Relaxed structures from a DFT study of NH2NH adsorbed on Mo(110) precovered with 10.7 O per nm²

They can include metastable forms and reference structures, such as a clean host or a free molecule. Learned potentials proposed many of the starting structures, and made any amorphous part.

A slab (H3Mo64N2O12), relaxed in rev-vdW-DF2 with the first 32 atoms held:
81
Lattice="10.9074 0 0 -3.6358 10.2836 0 0 0 22.5" pbc="T T F"
Mo 0 0 6
Mo 2.727 0 6
Mo 5.454 0 6
Mo 8.181 0 6
Mo -0.909 2.571 6
Mo 1.818 2.571 6
Mo 4.545 2.571 6
Mo 7.272 2.571 6
Mo -1.818 5.142 6
Mo 0.909 5.142 6
Mo 3.636 5.142 6
Mo 6.363 5.142 6
Mo -2.727 7.713 6
Mo 0 7.713 6
Mo 2.727 7.713 6
Mo 5.454 7.713 6
Mo 0.909 1.285 8.226
Mo 3.636 1.285 8.226
Mo 6.363 1.285 8.226
Mo 9.089 1.285 8.226
Mo 0 3.856 8.226
Mo 2.727 3.856 8.226
Mo 5.454 3.856 8.226
Mo 8.181 3.856 8.226
Mo -0.909 6.427 8.226
Mo 1.818 6.427 8.226
Mo 4.545 6.427 8.226
Mo 7.272 6.427 8.226
Mo -1.818 8.998 8.226
Mo 0.909 8.998 8.226
Mo 3.636 8.998 8.226
Mo 6.363 8.998 8.226
Mo 2.751 7.702 10.443
Mo 2.709 0.045 10.452
Mo -0.882 2.535 10.457
Mo 7.285 2.499 10.453
Mo 1.816 2.614 10.46
Mo 4.53 2.566 10.465
Mo -1.766 5.123 10.488
Mo 3.628 5.14 10.494
Mo 6.391 5.072 10.461
Mo 0.898 5.196 10.475
Mo 5.477 7.639 10.479
Mo -2.712 7.691 10.456
Mo -0.003 7.763 10.483
Mo -3.607 10.243 10.476
Mo 4.581 10.212 10.456
Mo 1.81 10.278 10.465
Mo 6.492 1.205 12.642
Mo 0.925 9.112 12.591
Mo 9.246 0.864 12.699
Mo 0.838 1.642 12.669
Mo 8.336 3.444 12.664
Mo 5.559 3.757 12.716
Mo 2.763 3.967 12.675
Mo 7.391 6.051 12.664
Mo 4.649 6.324 12.743
Mo -0.934 6.716 12.739
Mo 6.503 8.619 12.695
Mo 3.686 8.902 12.725
Mo -1.806 9.247 12.705
Mo 3.647 1.402 12.781
Mo 0.013 4.148 12.77
Mo 1.804 6.553 12.763
O 0.08 0.008 13.689
O -0.857 2.514 13.721
O 9.018 5.081 13.68
O -2.699 7.68 13.725
O 7.744 0.246 13.896
O 6.87 2.768 13.891
O 4.072 2.978 13.912
O 5.974 5.356 13.939
O 3.117 5.539 13.924
O 5.028 7.947 13.934
O 2.192 8.253 13.92
O -0.384 10.097 13.907
N 0.416 6.377 14.397
N 0.423 5.007 14.84
H 0.595 7.036 15.17
H 1.305 4.801 15.328
H -0.391 4.802 15.438

A slab (H3Mo64N2O12), relaxed in rev-vdW-DF2 with the first 32 atoms held:
81
Lattice="10.9074 0 0 -3.6358 10.2836 0 0 0 22.5" pbc="T T F"
Mo 0 0 6
Mo 2.727 0 6
Mo 5.454 0 6
Mo 8.181 0 6
Mo -0.909 2.571 6
Mo 1.818 2.571 6
Mo 4.545 2.571 6
Mo 7.272 2.571 6
Mo -1.818 5.142 6
Mo 0.909 5.142 6
Mo 3.636 5.142 6
Mo 6.363 5.142 6
Mo -2.727 7.713 6
Mo 0 7.713 6
Mo 2.727 7.713 6
Mo 5.454 7.713 6
Mo 0.909 1.285 8.226
Mo 3.636 1.285 8.226
Mo 6.363 1.285 8.226
Mo 9.089 1.285 8.226
Mo 0 3.856 8.226
Mo 2.727 3.856 8.226
Mo 5.454 3.856 8.226
Mo 8.181 3.856 8.226
Mo -0.909 6.427 8.226
Mo 1.818 6.427 8.226
Mo 4.545 6.427 8.226
Mo 7.272 6.427 8.226
Mo -1.818 8.998 8.226
Mo 0.909 8.998 8.226
Mo 3.636 8.998 8.226
Mo 6.363 8.998 8.226
Mo -0.89 2.553 10.419
Mo 1.826 2.563 10.45
Mo 0.925 5.161 10.449
Mo -0.898 10.278 10.443
Mo 4.558 10.251 10.445
Mo 7.305 2.536 10.487
Mo 4.56 2.559 10.481
Mo -1.766 5.114 10.507
Mo 3.65 5.138 10.481
Mo 6.411 5.102 10.499
Mo -2.677 7.681 10.466
Mo 0.022 7.712 10.465
Mo 2.748 7.716 10.454
Mo 5.484 7.682 10.479
Mo -3.605 10.261 10.47
Mo 1.818 10.279 10.481
Mo 0.896 1.327 12.582
Mo 6.439 8.825 12.644
Mo 9.129 1.03 12.68
Mo 6.447 1.223 12.725
Mo 3.628 1.342 12.735
Mo 8.358 3.647 12.73
Mo 5.59 3.783 12.743
Mo 0.206 3.853 12.691
Mo 2.818 3.942 12.656
Mo 7.38 6.244 12.733
Mo -0.821 6.447 12.737
Mo 4.646 6.361 12.736
Mo 1.853 6.482 12.745
Mo 3.702 8.909 12.716
Mo -1.738 8.993 12.725
Mo 0.976 9.047 12.654
O 9.998 2.483 13.772
O 7.807 7.962 13.848
O 7.773 0.254 13.921
O 2.145 0.381 13.858
O 4.95 0.366 13.879
O 6.909 2.85 13.928
O 4.06 2.974 13.893
O 8.761 5.32 13.884
O 5.96 5.415 13.934
O 3.185 5.505 13.918
O 5.055 8.02 13.895
O 2.243 8.134 13.919
N 0.477 6.104 14.368
N 0.44 4.729 14.782
H 0.563 6.752 15.165
H -0.413 4.536 15.33
H 1.28 4.487 15.326

A slab (H3Mo64N2O12), relaxed in rev-vdW-DF2 with the first 32 atoms held:
81
Lattice="10.9074 0 0 -3.6358 10.2836 0 0 0 22.5" pbc="T T F"
Mo 0 0 6
Mo 2.727 0 6
Mo 5.454 0 6
Mo 8.181 0 6
Mo -0.909 2.571 6
Mo 1.818 2.571 6
Mo 4.545 2.571 6
Mo 7.272 2.571 6
Mo -1.818 5.142 6
Mo 0.909 5.142 6
Mo 3.636 5.142 6
Mo 6.363 5.142 6
Mo -2.727 7.713 6
Mo 0 7.713 6
Mo 2.727 7.713 6
Mo 5.454 7.713 6
Mo 0.909 1.285 8.226
Mo 3.636 1.285 8.226
Mo 6.363 1.285 8.226
Mo 9.089 1.285 8.226
Mo 0 3.856 8.226
Mo 2.727 3.856 8.226
Mo 5.454 3.856 8.226
Mo 8.181 3.856 8.226
Mo -0.909 6.427 8.226
Mo 1.818 6.427 8.226
Mo 4.545 6.427 8.226
Mo 7.272 6.427 8.226
Mo -1.818 8.998 8.226
Mo 0.909 8.998 8.226
Mo 3.636 8.998 8.226
Mo 6.363 8.998 8.226
Mo -0.87 2.538 10.422
Mo 1.846 2.548 10.441
Mo 6.445 5.158 10.444
Mo 4.507 10.266 10.425
Mo 7.237 10.271 10.421
Mo 2.708 0.004 10.477
Mo 5.431 0.024 10.526
Mo 7.314 2.54 10.466
Mo 4.585 2.564 10.489
Mo -1.735 5.109 10.508
Mo 0.971 5.133 10.478
Mo 3.696 5.152 10.469
Mo -2.697 7.708 10.49
Mo 0.015 7.698 10.469
Mo 2.724 7.717 10.451
Mo 5.469 7.706 10.469
Mo 8.844 1.083 12.648
Mo 0.578 1.156 12.649
Mo 5.851 3.945 12.646
Mo 0.406 3.823 12.665
Mo 8.493 3.777 12.659
Mo 3.07 3.926 12.674
Mo 4.67 6.402 12.73
Mo 7.446 6.355 12.734
Mo -1.933 8.947 12.668
Mo 0.825 8.922 12.694
Mo 3.577 8.898 12.671
Mo 6.299 8.888 12.664
Mo 3.284 1.247 12.809
Mo -0.746 6.38 12.811
Mo 1.945 6.402 12.769
Mo 5.996 1.387 12.903
O 9.961 2.48 13.644
O 1.866 2.441 13.662
O 4.6 2.721 13.713
O 7.413 0.351 13.825
O 4.57 0.255 13.904
O 8.747 5.345 13.932
O 6.034 5.477 13.922
O 7.629 8.034 13.898
O -0.63 8.11 13.919
O 2.186 8.077 13.927
O 4.939 8.067 13.911
O 3.314 5.465 13.963
N 0.585 5.964 14.388
N 0.529 4.598 14.765
H 0.594 6.622 15.182
H 1.367 4.298 15.285
H -0.325 4.399 15.307

A slab (H3Mo64N2O12), relaxed in rev-vdW-DF2 with the first 32 atoms held:
81
Lattice="10.9074 0 0 -3.6358 10.2836 0 0 0 22.5" pbc="T T F"
Mo 0 0 6
Mo 2.727 0 6
Mo 5.454 0 6
Mo 8.181 0 6
Mo -0.909 2.571 6
Mo 1.818 2.571 6
Mo 4.545 2.571 6
Mo 7.272 2.571 6
Mo -1.818 5.142 6
Mo 0.909 5.142 6
Mo 3.636 5.142 6
Mo 6.363 5.142 6
Mo -2.727 7.713 6
Mo 0 7.713 6
Mo 2.727 7.713 6
Mo 5.454 7.713 6
Mo 0.909 1.285 8.226
Mo 3.636 1.285 8.226
Mo 6.363 1.285 8.226
Mo 9.089 1.285 8.226
Mo 0 3.856 8.226
Mo 2.727 3.856 8.226
Mo 5.454 3.856 8.226
Mo 8.181 3.856 8.226
Mo -0.909 6.427 8.226
Mo 1.818 6.427 8.226
Mo 4.545 6.427 8.226
Mo 7.272 6.427 8.226
Mo -1.818 8.998 8.226
Mo 0.909 8.998 8.226
Mo 3.636 8.998 8.226
Mo 6.363 8.998 8.226
Mo 4.562 2.567 10.45
Mo 2.756 7.707 10.443
Mo -0.887 10.271 10.428
Mo -0.887 2.54 10.454
Mo 1.852 2.554 10.452
Mo 7.29 2.553 10.477
Mo -1.78 5.116 10.5
Mo 0.923 5.126 10.478
Mo 3.641 5.136 10.489
Mo 6.382 5.13 10.479
Mo -2.691 7.681 10.469
Mo 0.035 7.695 10.46
Mo 5.467 7.698 10.49
Mo -3.597 10.259 10.498
Mo 1.837 10.277 10.46
Mo 4.572 10.259 10.462
Mo 0.973 9.003 12.555
Mo 1.023 1.201 12.663
Mo 9.189 1.19 12.71
Mo 3.721 1.293 12.713
Mo 6.469 1.296 12.65
Mo 0.154 3.658 12.748
Mo 5.564 3.84 12.712
Mo 8.295 3.766 12.722
Mo 2.814 3.868 12.661
Mo 7.355 6.323 12.745
Mo -0.835 6.36 12.722
Mo 1.845 6.428 12.726
Mo 4.625 6.416 12.74
Mo -1.688 8.842 12.701
Mo 6.452 8.879 12.728
Mo 3.667 9.009 12.743
O 2.397 0.22 13.839
O 10.559 0.288 13.851
O 7.721 0.354 13.892
O 9.6 2.791 13.912
O 4.093 2.893 13.881
O 6.847 2.881 13.895
O 8.715 5.399 13.921
O 3.162 5.462 13.895
O 5.935 5.466 13.93
O 7.817 7.967 13.907
O 4.996 8.068 13.922
O 2.18 8.153 13.878
N 0.476 6.027 14.339
N 0.466 4.66 14.775
H 0.531 6.686 15.13
H 1.317 4.443 15.313
H -0.379 4.456 15.332

A slab (Mo64O12), relaxed in rev-vdW-DF2 with the first 32 atoms held:
76
Lattice="10.9074 0 0 -3.6358 10.2836 0 0 0 22.5" pbc="T T F"
Mo 0 0 6
Mo 2.727 0 6
Mo 5.454 0 6
Mo 8.181 0 6
Mo -0.909 2.571 6
Mo 1.818 2.571 6
Mo 4.545 2.571 6
Mo 7.272 2.571 6
Mo -1.818 5.142 6
Mo 0.909 5.142 6
Mo 3.636 5.142 6
Mo 6.363 5.142 6
Mo -2.727 7.713 6
Mo 0 7.713 6
Mo 2.727 7.713 6
Mo 5.454 7.713 6
Mo 0.909 1.285 8.226
Mo 3.636 1.285 8.226
Mo 6.363 1.285 8.226
Mo 9.089 1.285 8.226
Mo 0 3.856 8.226
Mo 2.727 3.856 8.226
Mo 5.454 3.856 8.226
Mo 8.181 3.856 8.226
Mo -0.909 6.427 8.226
Mo 1.818 6.427 8.226
Mo 4.545 6.427 8.226
Mo 7.272 6.427 8.226
Mo -1.818 8.998 8.226
Mo 0.909 8.998 8.226
Mo 3.636 8.998 8.226
Mo 6.363 8.998 8.226
Mo 0.939 5.138 10.411
Mo 0.016 7.713 10.444
Mo -0.891 10.272 10.445
Mo 7.306 2.549 10.492
Mo -0.886 2.571 10.453
Mo 1.839 2.555 10.452
Mo 4.566 2.555 10.483
Mo -1.778 5.131 10.483
Mo 3.651 5.122 10.489
Mo 6.402 5.112 10.499
Mo -2.682 7.688 10.467
Mo 2.737 7.695 10.484
Mo 5.48 7.685 10.49
Mo -3.603 10.263 10.47
Mo 1.821 10.275 10.487
Mo 4.56 10.262 10.465
Mo 0.946 1.251 12.568
Mo -0.783 6.331 12.624
Mo 6.442 8.857 12.649
Mo 9.165 1.093 12.717
Mo 6.453 1.225 12.73
Mo 3.641 1.336 12.745
Mo 8.304 3.688 12.748
Mo 0.121 3.771 12.651
Mo 5.569 3.804 12.744
Mo 2.761 3.934 12.676
Mo 7.38 6.273 12.738
Mo 4.651 6.382 12.738
Mo 1.834 6.475 12.68
Mo -1.744 8.94 12.728
Mo 3.716 8.944 12.731
Mo 0.973 9.029 12.656
O 9.872 2.649 13.839
O 2.182 0.341 13.85
O 7.794 0.285 13.932
O 4.969 0.356 13.878
O 6.883 2.859 13.93
O 4.049 2.979 13.885
O 5.954 5.436 13.936
O 8.836 5.357 13.851
O 3.145 5.533 13.875
O 5.061 8.046 13.897
O 7.793 7.97 13.857
O 2.231 8.073 13.879
